Relaxed crystal structures

CdSbS2Cl (Pnma), relaxed in HSE06:
{"group": "Pnma", "cell": {"a": 9.722, "b": 3.912, "c": 12.697}, "sites": [["Cd", "4c", -0.0053, 0.25, 0.2334], ["Sb", "4c", 0.3174, 0.25, 0.9634], ["S", "4c", 0.0513, 0.25, 0.6091], ["S", "4c", 0.237, 0.25, 0.3331], ["Cl", "4c", 0.4337, 0.25, 0.6113]]}

Cs2SbCl6 (I41/amd), relaxed in HSE06:
{"group": "I4_1/amd", "origin": 1, "cell": {"a": 10.791, "c": 21.534}, "sites": [["Cs", "16f", 0.2817, 0.25, 0.125], ["Sb", "4a", 0, 0, 0], ["Sb", "4b", 0, 0, 0.5], ["Cl", "8e", 0, 0, 0.1107], ["Cl", "16h", 0, 0.2213, 0.0005], ["Cl", "8e", 0, 0, 0.6234], ["Cl", "16h", 0, 0.2461, 0.496]]}

Cs2InSbCl6 (Fm-3m), relaxed in HSE06:
{"group": "Fm-3m", "cell": {"a": 11.312}, "sites": [["Cs", "8c", 0.25, 0.25, 0.25], ["Sb", "4a", 0, 0, 0], ["In", "4b", 0.5, 0.5, 0.5], ["Cl", "24e", 0.2345, 0, 0]]}

K2ZnSbCl (P63/mmc), relaxed in HSE06:
{"group": "P6_3/mmc", "cell": {"a": 4.54, "c": 17.893}, "sites": [["Cl", "2a", 0, 0, 0], ["K", "4f", "1/3", "2/3", 0.1011], ["Zn", "2b", 0, 0, 0.25], ["Sb", "2d", "1/3", "2/3", 0.75]]}

Mg2In3Sb4Cl (I-4m2), relaxed in HSE06:
{"group": "I-4m2", "cell": {"a": 4.687, "c": 29.699}, "sites": [["Cl", "2a", 0, 0, 0], ["Mg", "4f", 0, 0.5, 0.0415], ["Sb", "4e", 0, 0, 0.5869], ["In", "4f", 0, 0.5, 0.8585], ["Sb", "4e", 0, 0, 0.1958], ["In", "2c", 0, 0.5, 0.25]]}

Rb4ZnSbCl3 (Pmn21), relaxed in HSE06:
{"group": "Pmn2_1", "cell": {"a": 4.616, "b": 21.702, "c": 6.631}, "sites": [["Sb", "2a", 0, 0.0533, 0], ["Zn", "2a", 0, 0.983, 0.6641], ["Rb", "2a", 0, 0.8839, 0.1142], ["Rb", "2a", 0, 0.663, 0.0667], ["Rb", "2a", 0, 0.4435, 0.066], ["Rb", "2a", 0, 0.2241, 0.0716], ["Cl", "2a", 0, 0.6676, 0.5664], ["Cl", "2a", 0, 0.4471, 0.566], ["Cl", "2a", 0, 0.2299, 0.5671]]}

Cs4ZnSbCl3 (Pmn21), relaxed in HSE06:
{"group": "Pmn2_1", "cell": {"a": 4.698, "b": 23.203, "c": 6.917}, "sites": [["Sb", "2a", 0, 0.0474, 0], ["Zn", "2a", 0, 0.9844, 0.6646], ["Cs", "2a", 0, 0.8861, 0.1172], ["Cs", "2a", 0, 0.6643, 0.078], ["Cs", "2a", 0, 0.4418, 0.0787], ["Cs", "2a", 0, 0.2184, 0.0796], ["Cl", "2a", 0, 0.6715, 0.5778], ["Cl", "2a", 0, 0.4475, 0.5786], ["Cl", "2a", 0, 0.2276, 0.5769]]}

Rb4CdSbCl3 (Pmn21), relaxed in HSE06:
{"group": "Pmn2_1", "cell": {"a": 4.779, "b": 21.747, "c": 6.64}, "sites": [["Sb", "2a", 0, 0.0643, 0], ["Cd", "2a", 0, 0.9823, 0.664], ["Rb", "2a", 0, 0.88, 0.1143], ["Rb", "2a", 0, 0.6604, 0.065], ["Rb", "2a", 0, 0.4455, 0.0646], ["Rb", "2a", 0, 0.2322, 0.0694], ["Cl", "2a", 0, 0.6631, 0.5648], ["Cl", "2a", 0, 0.4477, 0.5646], ["Cl", "2a", 0, 0.2347, 0.5654]]}

Rb4ZnSbCl3 (P63/mmc), relaxed in HSE06:
{"group": "P6_3/mmc", "cell": {"a": 4.618, "c": 34.782}, "sites": [["Rb", "4e", 0, 0, 0.169], ["Rb", "4f", "1/3", "2/3", 0.5563], ["Zn", "2c", "1/3", "2/3", 0.25], ["Sb", "2d", "1/3", "2/3", 0.75], ["Cl", "2a", 0, 0, 0], ["Cl", "4f", "1/3", "2/3", 0.1127]]}

Rb4ZnSbCl3 (P4/nmm), relaxed in HSE06:
{"group": "P4/nmm", "origin": 2, "cell": {"a": 4.725, "c": 28.7}, "sites": [["Zn", "2a", 0.75, 0.25, 0], ["Sb", "2c", 0.25, 0.25, 0.0529], ["Rb", "2c", 0.25, 0.25, 0.9024], ["Rb", "2c", 0.25, 0.25, 0.2088], ["Cl", "2c", 0.25, 0.25, 0.7879], ["Cl", "2c", 0.25, 0.25, 0.3255], ["Rb", "2c", 0.25, 0.25, 0.6734], ["Rb", "2c", 0.25, 0.25, 0.4418], ["Cl", "2c", 0.25, 0.25, 0.5577]]}
